Tetragonal LiAgSc2Te4 from first principles

LiAgSc2Te4 was modelled from LiAgGa2Se4 (I-4; itself a constructed crystal) by replacing Se by Te, then replacing Ga by Sc.

How was it computed?
Our DFT code relaxed the cell in r2SCAN, with our DFT code's soft PAW datasets, plane waves to 500 eV, Gaussian smearing of 0.02 eV. That geometry also served for the hybrid HSE06 (our DFT code). A copy was also relaxed with PBEsol (our DFT code).

Computing times, on virtual CPUs of a shared AMD EPYC server
Method | k-points | One run
r2SCAN (our DFT code) | 6×6×6 | 94 s on 1 CPU
PBEsol (our DFT code) | 6×6×6 | 62 s on 1 CPU
M11-L (VASP) | 6×6×6 | not given
MS2 (GPAW) | 6×6×6 | not given
PBE0 (VASP) | 3×3×3 | not given
HSE06 (our DFT code) | 3×3×3 | 61 s on 1 CPU
One run is the wall time to compute the 8-atom cell from scratch, at fixed geometry with those k-points, plus any analysis of its bands, orbitals and charges, which differs between methods.

Spin-orbit coupling is left out of the properties listed below, though the crystal holds Te.

Where are the atoms?
data_LiAgSc2Te4
_symmetry_space_group_name_H-M 'I-4'
_symmetry_Int_Tables_number 82
_cell_length_a 6.492
_cell_length_b 6.492
_cell_length_c 12.876
_cell_angle_alpha 90
_cell_angle_beta 90
_cell_angle_gamma 90
loop_
_atom_site_label
_atom_site_fract_x
_atom_site_fract_y
_atom_site_fract_z
Li1 0 0 0
Sc1 0 0 0.5
Sc2 0 0.5 0.25
Te1 0.2472 0.2519 0.376
Ag1 0.5 0 0.25

What does the calculation predict?
Band gap (eV): r2SCAN gives 1.80, HSE06 gives 2.34, PBEsol gives 1.48
Formation energy (eV/atom): r2SCAN gives −1.009, PBEsol gives −0.773
Volume per atom (Å³): r2SCAN gives 33.92, PBEsol gives 32.61
Mean static permittivity: r2SCAN gives 8.9, PBEsol gives 9.7
Bulk modulus (GPa): PBEsol gives 33

In r2SCAN the gap is indirect; the valence edge is mainly Te p; the conduction edge is mainly Sc d. PBE0 typically makes a semiconductor's gap 0.5 eV too wide. The hybrid PBE0 in the program VASP disagrees on the band gap, giving 3.03 eV.

What is known of its stability?
At 0 K, r2SCAN finds no imaginary vibration at the zone centre.